Relaxed structures: Pm-3m ScAl3(100) on Pm-3m Ca3PN(100)

5 cells of ScAl3(100) on 4 of Ca3PN(100), with [02-1] along [001]; the film is strained by +3.0% and +3.0% in the plane and −1.8% along its normal. The learned potential PET-MAD placed the film on the substrate, for up to three pairs of terminations. DFT then relaxed up to 6 Å on each side of the interface, with the rest of the substrate held and the rest of the film rigid, and the same atoms of each slab alone.

The interface (45 Al, 60 Ca, 20 N, 20 P and 15 Sc atoms), relaxed in r2SCAN+rVV10:
160
Lattice="0 9.3948 0 -9.3948 0 0 0 0 48" pbc="T T F"
Ca -3.041 -0.001 6.561
Ca -3.041 4.697 6.561
N -2.438 2.343 6.655
N -2.438 7.041 6.655
Ca -0.342 2.348 7.024
Ca -0.342 7.045 7.024
P -9.216 0.001 8.832
Ca -6.713 2.347 8.846
P -9.216 4.698 8.832
Ca -6.713 7.044 8.846
Ca -3.012 2.346 8.852
Ca -3.012 7.044 8.852
P -4.734 4.694 9.134
P -4.734 9.392 9.134
Ca -0.01 2.345 10.939
Ca -0.01 7.043 10.939
N -7.024 2.346 11.11
Ca -7.08 4.695 11.136
Ca -2.278 4.695 11.117
N -7.024 7.044 11.11
Ca -7.08 9.393 11.136
Ca -2.278 9.392 11.117
N -2.355 2.347 11.155
N -2.355 7.044 11.155
Ca -4.696 2.343 11.42
Ca -4.696 7.04 11.42
P -4.697 0 13.491
P 0 0 13.491
Ca -7.046 2.349 13.491
Ca -2.349 2.349 13.491
P -4.697 4.697 13.491
P 0 4.697 13.491
Ca -7.046 7.046 13.491
Ca -2.349 7.046 13.491
Ca -7.046 0 15.84
Ca -2.349 0 15.84
N -7.046 2.349 15.84
Ca -4.697 2.349 15.84
N -2.349 2.349 15.84
Ca 0 2.349 15.84
Ca -7.046 4.697 15.84
Ca -2.349 4.697 15.84
N -7.046 7.046 15.84
Ca -4.697 7.046 15.84
N -2.349 7.046 15.84
Ca 0 7.046 15.84
P -4.697 0 18.189
P 0 0 18.189
Ca -7.046 2.349 18.189
Ca -2.349 2.349 18.189
P -4.697 4.697 18.189
P 0 4.697 18.189
Ca -7.046 7.046 18.189
Ca -2.349 7.046 18.189
Ca -7.046 0 20.537
Ca -2.349 0 20.537
N -7.046 2.349 20.537
Ca -4.697 2.349 20.537
N -2.349 2.349 20.537
Ca 0 2.349 20.537
Ca -7.046 4.697 20.537
Ca -2.349 4.697 20.537
N -7.046 7.046 20.537
Ca -4.697 7.046 20.537
N -2.349 7.046 20.537
Ca 0 7.046 20.537
P -4.697 0 22.886
P 0 0 22.886
Ca -7.046 2.349 22.886
Ca -2.349 2.349 22.886
P -4.697 4.697 22.886
P 0 4.697 22.886
Ca -7.046 7.046 22.886
Ca -2.349 7.046 22.886
Ca -9.377 2.064 24.999
Ca -0.001 7.346 24.982
Ca -7.263 4.699 25.062
N -7.055 2.365 25.202
N -7.072 7.036 25.199
Ca -6.807 0.001 25.278
Ca -2.06 4.694 25.299
N -2.299 2.347 25.385
Ca -4.686 2.582 25.38
Ca -4.7 6.807 25.376
N -2.307 7.04 25.397
Ca -2.647 9.393 25.404
P -9.286 9.383 27.133
P -9.354 4.659 27.292
P -4.852 0.047 27.43
Ca -7.34 2.628 27.479
P -5.147 4.713 27.48
Ca -7.478 6.786 27.464
Ca -1.612 2.28 27.697
Ca -1.665 7.068 27.728
Ca -4.816 7.065 29.089
Ca -4.595 2.414 29.176
Ca -7.394 0.07 29.264
N -7.08 7.176 29.951
N -6.787 2.226 30.068
Ca -7.096 4.716 30.238
Al -8.82 7.25 30.785
Al -0.577 0.175 31.107
Al -1.386 5.59 31.065
Al -3.234 0.249 31.316
Al -1.725 2.889 31.268
Al -8.265 2.209 31.356
Al -4.054 4.392 31.438
Al -5.786 1.312 31.544
Al -6.286 7.815 31.592
Al -3.581 7.022 31.726
Al -6.533 3.159 33.431
Sc -9.3 4.178 33.354
Sc -7.513 0.308 33.495
Al -0.882 1.396 33.531
Sc -3.689 2.294 33.467
Al -8.262 6.908 33.505
Sc -1.671 7.992 33.485
Al -2.642 5.138 33.557
Sc -5.478 5.925 33.569
Al -4.568 8.828 33.616
Al -2.693 0.398 35.5
Al -5.556 1.322 35.489
Al -8.37 2.276 35.455
Al -1.768 3.233 35.489
Al -4.59 4.117 35.52
Al -7.42 5.043 35.474
Al -0.792 6.019 35.477
Al -3.61 6.978 35.51
Al -6.467 7.888 35.505
Al -9.284 8.831 35.525
Sc -7.404 0.382 37.52
Al -0.828 1.322 37.525
Sc -3.646 2.261 37.52
Al -6.465 3.201 37.525
Sc -9.283 4.14 37.52
Al -2.707 5.08 37.525
Sc -5.525 6.019 37.52
Al -8.344 6.958 37.525
Sc -1.767 7.898 37.52
Al -4.586 8.837 37.525
Al -2.706 0.385 39.565
Al -5.525 1.327 39.564
Al -8.343 2.264 39.565
Al -1.767 3.206 39.564
Al -4.585 4.143 39.565
Al -7.404 5.085 39.564
Al -0.827 6.022 39.565
Al -3.646 6.964 39.564
Al -6.464 7.901 39.565
Al -9.283 8.843 39.564
Sc -7.405 0.385 41.538
Al -0.827 1.325 41.52
Sc -3.647 2.264 41.538
Al -6.463 3.204 41.52
Sc -9.284 4.143 41.538
Al -2.706 5.083 41.52
Sc -5.526 6.022 41.538
Al -8.342 6.962 41.52
Sc -1.768 7.901 41.538
Al -4.585 8.841 41.52

The strained slab of Pm-3m ScAl3(100) alone (45 Al and 15 Sc atoms), relaxed in r2SCAN+rVV10:
60
Lattice="0 9.3948 0 -9.3948 0 0 0 0 24" pbc="T T F"
Al -2.689 0.371 6.916
Al -5.508 1.311 6.916
Al -8.326 2.25 6.916
Al -1.75 3.19 6.916
Al -4.568 4.128 6.916
Al -7.387 5.069 6.916
Al -0.81 6.008 6.916
Al -3.629 6.948 6.916
Al -6.447 7.887 6.916
Al -9.266 8.827 6.916
Al -0.81 1.31 8.936
Al -6.447 3.189 8.936
Al -2.689 5.068 8.936
Al -8.326 6.947 8.936
Al -4.568 8.826 8.936
Sc -7.386 0.371 8.997
Sc -3.628 2.25 8.997
Sc -9.265 4.129 8.997
Sc -5.507 6.008 8.997
Sc -1.75 7.887 8.997
Al -2.689 0.37 10.987
Al -5.507 1.309 10.987
Al -8.326 2.249 10.987
Al -1.749 3.188 10.987
Al -4.568 4.128 10.987
Al -7.386 5.067 10.987
Al -0.81 6.007 10.987
Al -3.628 6.946 10.987
Al -6.447 7.886 10.987
Al -9.265 8.825 10.987
Sc -7.386 0.37 13.008
Al -0.81 1.31 13.012
Sc -3.628 2.249 13.008
Al -6.447 3.189 13.012
Sc -9.265 4.128 13.008
Al -2.689 5.067 13.012
Sc -5.507 6.007 13.008
Al -8.326 6.947 13.012
Sc -1.749 7.886 13.008
Al -4.568 8.825 13.012
Al -2.688 0.373 15.052
Al -5.507 1.315 15.051
Al -8.325 2.252 15.052
Al -1.749 3.194 15.051
Al -4.567 4.131 15.052
Al -7.386 5.073 15.051
Al -0.809 6.01 15.052
Al -3.628 6.952 15.051
Al -6.446 7.889 15.052
Al -9.265 8.831 15.051
Sc -7.387 0.373 17.026
Al -0.808 1.313 17.008
Sc -3.629 2.252 17.026
Al -6.445 3.192 17.008
Sc -9.266 4.131 17.026
Al -2.687 5.071 17.008
Sc -5.508 6.01 17.026
Al -8.324 6.95 17.008
Sc -1.75 7.889 17.026
Al -4.566 8.829 17.008

The interface (45 Al, 60 Ca, 20 N, 20 P and 15 Sc atoms), relaxed in r2SCAN+rVV10:
160
Lattice="0 9.3948 0 -9.3948 0 0 0 0 50.4" pbc="T T F"
Ca -3.041 -0.001 7.46
Ca -3.041 4.697 7.46
N -2.438 2.343 7.554
N -2.438 7.041 7.554
Ca -0.342 2.348 7.924
Ca -0.342 7.045 7.924
P -9.216 0.001 9.731
Ca -6.713 2.347 9.745
P -9.216 4.698 9.731
Ca -6.713 7.044 9.745
Ca -3.012 2.346 9.751
Ca -3.012 7.044 9.751
P -4.734 4.694 10.033
P -4.734 9.392 10.033
Ca -0.01 2.345 11.838
Ca -0.01 7.043 11.838
N -7.024 2.346 12.009
Ca -7.08 4.695 12.035
Ca -2.278 4.695 12.016
N -7.024 7.044 12.009
Ca -7.08 9.393 12.035
Ca -2.278 9.392 12.016
N -2.355 2.347 12.054
N -2.355 7.044 12.054
Ca -4.696 2.343 12.319
Ca -4.696 7.04 12.319
P -4.697 0 14.39
P 0 0 14.39
Ca -7.046 2.349 14.39
Ca -2.349 2.349 14.39
P -4.697 4.697 14.39
P 0 4.697 14.39
Ca -7.046 7.046 14.39
Ca -2.349 7.046 14.39
Ca -7.046 0 16.739
Ca -2.349 0 16.739
N -7.046 2.349 16.739
Ca -4.697 2.349 16.739
N -2.349 2.349 16.739
Ca 0 2.349 16.739
Ca -7.046 4.697 16.739
Ca -2.349 4.697 16.739
N -7.046 7.046 16.739
Ca -4.697 7.046 16.739
N -2.349 7.046 16.739
Ca 0 7.046 16.739
P -4.697 0 19.088
P 0 0 19.088
Ca -7.046 2.349 19.088
Ca -2.349 2.349 19.088
P -4.697 4.697 19.088
P 0 4.697 19.088
Ca -7.046 7.046 19.088
Ca -2.349 7.046 19.088
Ca -7.046 0 21.436
Ca -2.349 0 21.436
N -7.046 2.349 21.436
Ca -4.697 2.349 21.436
N -2.349 2.349 21.436
Ca 0 2.349 21.436
Ca -7.046 4.697 21.436
Ca -2.349 4.697 21.436
N -7.046 7.046 21.436
Ca -4.697 7.046 21.436
N -2.349 7.046 21.436
Ca 0 7.046 21.436
P -4.697 0 23.785
P 0 0 23.785
Ca -7.046 2.349 23.785
Ca -2.349 2.349 23.785
P -4.697 4.697 23.785
P 0 4.697 23.785
Ca -7.046 7.046 23.785
Ca -2.349 7.046 23.785
Ca -9.389 2.692 25.899
Ca -0.005 6.708 25.913
Ca -1.976 0.004 26.101
N -7.055 2.346 26.088
Ca -6.718 4.69 26.091
N -7.072 7.039 26.117
Ca -7.32 9.394 26.07
Ca -4.696 2.018 26.339
N -2.317 2.337 26.28
Ca -2.701 4.705 26.272
N -2.322 7.071 26.27
Ca -4.692 7.352 26.333
P -9.363 4.721 28.06
P -9.378 0 28.218
P -4.844 4.687 28.339
Ca -7.367 7.061 28.344
Ca -7.401 2.337 28.353
Ca -1.78 2.382 28.561
Ca -1.824 7.097 28.571
P -5.176 9.297 28.577
Ca -4.888 2.462 30.305
Ca -4.87 6.741 30.366
Ca -7.6 0.114 30.545
Ca -7.961 4.594 30.531
N -7.1 2.435 30.77
N -7.035 6.734 31.424
Sc -7.06 2.639 32.771
Sc -8.737 6.834 32.798
Al -6.125 5.683 32.867
Al -2.471 7.537 32.895
Sc -1.444 0.97 33.008
Al -0.529 3.845 33.005
Sc -3.361 4.692 32.986
Sc -5.354 8.534 33.109
Al -4.192 1.879 33.233
Al -8.104 0.069 33.479
Al -8.006 4.76 34.876
Al -1.437 5.697 34.902
Al -9.007 2.034 35.017
Al -2.357 2.887 35.01
Al -5.237 3.8 34.99
Al -4.295 6.609 34.962
Al -0.617 8.438 35.014
Al -3.323 9.393 35.009
Al -6.126 1.026 35.095
Al -7.091 7.478 35.068
Al -8.048 0.041 37.008
Sc -1.468 0.99 37.038
Al -4.278 1.94 37.039
Sc -7.111 2.896 37.047
Al -0.535 3.817 37.031
Sc -3.328 4.754 37.019
Al -6.163 5.675 37.039
Sc -9 6.604 37.04
Al -2.406 7.55 37.045
Sc -5.206 8.473 37.036
Al -3.346 0.05 39.058
Al -6.165 0.984 39.058
Al -8.982 1.928 39.058
Al -2.407 2.863 39.058
Al -5.224 3.807 39.058
Al -8.044 4.742 39.058
Al -1.467 5.686 39.058
Al -4.286 6.621 39.058
Al -7.104 7.565 39.058
Al -0.528 8.5 39.058
Sc -1.468 0.984 41.046
Sc -7.105 2.863 41.046
Sc -3.347 4.742 41.046
Sc -8.984 6.621 41.046
Sc -5.226 8.5 41.046
Al -8.044 0.046 41.113
Al -4.287 1.925 41.113
Al -0.529 3.804 41.113
Al -6.166 5.683 41.113
Al -2.408 7.562 41.113
Al -3.347 0.05 43.088
Al -6.162 0.986 43.089
Al -8.983 1.929 43.088
Al -2.405 2.865 43.089
Al -5.226 3.808 43.088
Al -8.041 4.744 43.089
Al -1.468 5.687 43.088
Al -4.284 6.623 43.089
Al -7.105 7.566 43.088
Al -0.526 8.502 43.089

The strained slab of Pm-3m ScAl3(100) alone (45 Al and 15 Sc atoms), relaxed in r2SCAN+rVV10:
60
Lattice="0 9.3948 0 -9.3948 0 0 0 0 24" pbc="T T F"
Sc -1.452 0.99 6.924
Sc -7.089 2.869 6.924
Sc -3.331 4.748 6.924
Sc -8.968 6.627 6.924
Sc -5.21 8.506 6.924
Al -8.028 0.051 7.018
Al -4.271 1.929 7.018
Al -0.513 3.808 7.018
Al -6.149 5.687 7.018
Al -2.392 7.566 7.018
Al -3.331 0.05 8.925
Al -6.15 0.99 8.925
Al -8.968 1.929 8.925
Al -2.392 2.869 8.925
Al -5.21 3.808 8.925
Al -8.029 4.748 8.925
Al -1.452 5.687 8.925
Al -4.271 6.627 8.925
Al -7.089 7.566 8.925
Al -0.513 8.506 8.925
Al -8.029 0.05 10.973
Sc -1.452 0.989 10.962
Al -4.271 1.929 10.973
Sc -7.089 2.868 10.962
Al -0.513 3.808 10.973
Sc -3.331 4.747 10.962
Al -6.15 5.687 10.973
Sc -8.968 6.626 10.962
Al -2.392 7.566 10.973
Sc -5.21 8.505 10.962
Al -3.331 0.052 12.994
Al -6.151 0.987 12.994
Al -8.968 1.931 12.994
Al -2.393 2.866 12.994
Al -5.21 3.81 12.994
Al -8.03 4.745 12.994
Al -1.452 5.689 12.994
Al -4.272 6.623 12.994
Al -7.089 7.568 12.994
Al -0.514 8.502 12.994
Al -8.03 0.049 15.049
Sc -1.454 0.987 14.982
Al -4.272 1.928 15.049
Sc -7.091 2.866 14.982
Al -0.514 3.807 15.049
Sc -3.333 4.745 14.982
Al -6.151 5.686 15.049
Sc -8.97 6.624 14.982
Al -2.393 7.565 15.049
Sc -5.212 8.503 14.982
Al -3.332 0.053 17.024
Al -6.148 0.989 17.024
Al -8.969 1.932 17.024
Al -2.39 2.868 17.024
Al -5.211 3.811 17.024
Al -8.027 4.747 17.024
Al -1.453 5.69 17.024
Al -4.269 6.625 17.024
Al -7.09 7.569 17.024
Al -0.511 8.504 17.024

The interface (45 Al, 60 Ca, 20 N, 20 P and 15 Sc atoms), relaxed in r2SCAN+rVV10:
160
Lattice="0 9.3948 0 -9.3948 0 0 0 0 50.4" pbc="T T F"
Ca -1.992 2.349 7.627
Ca -1.992 7.046 7.627
P -0.387 4.691 7.991
P -0.387 9.389 7.991
Ca -7.16 4.694 9.27
Ca -7.16 9.392 9.27
Ca -9.29 2.343 9.747
Ca -9.29 7.04 9.747
N -6.971 2.348 9.917
N -2.506 2.345 9.882
N -6.971 7.045 9.917
N -2.506 7.042 9.882
Ca -2.227 4.695 10.148
Ca -2.227 9.392 10.148
Ca -4.748 2.348 10.479
Ca -4.748 7.046 10.479
Ca -7.264 2.348 12.225
Ca -7.264 7.045 12.225
Ca -2.212 2.346 12.323
Ca -2.212 7.043 12.323
P -4.595 0.002 12.401
P -0.056 0.003 12.429
P -4.595 4.7 12.401
P -0.056 4.7 12.429
Ca -7.046 0 14.627
Ca -2.349 0 14.627
N -7.046 2.349 14.627
Ca -4.697 2.349 14.627
N -2.349 2.349 14.627
Ca 0 2.349 14.627
Ca -7.046 4.697 14.627
Ca -2.349 4.697 14.627
N -7.046 7.046 14.627
Ca -4.697 7.046 14.627
N -2.349 7.046 14.627
Ca 0 7.046 14.627
P -4.697 0 16.976
P 0 0 16.976
Ca -7.046 2.349 16.976
Ca -2.349 2.349 16.976
P -4.697 4.697 16.976
P 0 4.697 16.976
Ca -7.046 7.046 16.976
Ca -2.349 7.046 16.976
Ca -7.046 0 19.325
Ca -2.349 0 19.325
N -7.046 2.349 19.325
Ca -4.697 2.349 19.325
N -2.349 2.349 19.325
Ca 0 2.349 19.325
Ca -7.046 4.697 19.325
Ca -2.349 4.697 19.325
N -7.046 7.046 19.325
Ca -4.697 7.046 19.325
N -2.349 7.046 19.325
Ca 0 7.046 19.325
P -4.697 0 21.673
P 0 0 21.673
Ca -7.046 2.349 21.673
Ca -2.349 2.349 21.673
P -4.697 4.697 21.673
P 0 4.697 21.673
Ca -7.046 7.046 21.673
Ca -2.349 7.046 21.673
Ca -7.046 0 24.022
Ca -2.349 0 24.022
N -7.046 2.349 24.022
Ca -4.697 2.349 24.022
N -2.349 2.349 24.022
Ca 0 2.349 24.022
Ca -7.046 4.697 24.022
Ca -2.349 4.697 24.022
N -7.046 7.046 24.022
Ca -4.697 7.046 24.022
N -2.349 7.046 24.022
Ca 0 7.046 24.022
P -4.784 4.748 26.228
P -4.762 9.3 26.231
Ca -7.095 6.863 26.333
Ca -6.94 2.526 26.413
Ca -2.443 2.828 26.404
P -9.377 4.731 26.393
Ca -2.4 6.83 26.387
P -0.005 9.349 26.355
Ca -2.64 0.18 28.283
Ca -6.839 9.378 28.331
Ca -0.083 7.324 28.535
Ca -0.083 2.052 28.64
N -2.381 2.474 28.605
Ca -4.787 6.765 28.587
N -7.162 6.987 28.73
N -2.426 7.029 28.818
N -7.06 2.298 28.873
Ca -7.334 4.638 28.997
Ca -4.63 2.509 29.148
Ca -2.072 4.6 29.559
P -4.749 9.09 30.413
Al -2.593 7.731 30.534
P -4.662 4.955 30.89
Ca -7.298 7.422 30.968
Al -0.453 9.389 31.097
Ca -7.218 1.736 31.221
Al -9.006 4.662 32.034
Al -1.034 2.295 32.289
Al -0.684 7.117 32.384
Al -3.734 3.182 32.497
Al -2.963 5.822 32.519
Al -4.487 0.352 32.638
Al -6.335 4.366 32.578
Al -5.286 6.89 32.92
Sc -9.3 0.265 34.291
Al -8.332 3.12 34.331
Al -6.403 8.853 34.412
Al -2.655 1.327 34.472
Sc -5.524 2.244 34.522
Sc -1.693 4.136 34.455
Sc -7.48 6.029 34.51
Al -4.538 4.997 34.627
Sc -3.441 7.88 34.608
Al -0.798 6.922 34.944
Al -4.57 0.355 36.51
Al -7.405 1.29 36.452
Al -0.775 2.233 36.456
Al -3.577 3.138 36.504
Al -6.463 4.114 36.508
Al -9.233 4.971 36.524
Al -5.503 6.954 36.485
Al -8.247 7.941 36.508
Al -1.708 8.917 36.547
Al -2.703 5.933 36.567
Sc -9.247 0.356 38.536
Al -2.671 1.296 38.54
Sc -5.489 2.235 38.536
Al -8.308 3.175 38.54
Sc -1.731 4.114 38.536
Al -4.55 5.054 38.54
Sc -7.368 5.993 38.536
Al -0.792 6.933 38.54
Sc -3.61 7.872 38.536
Al -6.429 8.812 38.54
Al -4.548 0.36 40.58
Al -7.368 1.301 40.579
Al -0.791 2.239 40.58
Al -3.61 3.18 40.579
Al -6.428 4.117 40.58
Al -9.247 5.059 40.579
Al -2.67 5.997 40.58
Al -5.489 6.938 40.579
Al -8.306 7.875 40.58
Al -1.731 8.817 40.579
Al -2.669 1.299 42.536
Al -8.306 3.178 42.536
Al -4.548 5.057 42.536
Al -0.79 6.936 42.536
Al -6.427 8.815 42.536
Sc -9.248 0.359 42.554
Sc -5.49 2.238 42.554
Sc -1.732 4.117 42.554
Sc -7.369 5.996 42.554
Sc -3.611 7.875 42.554
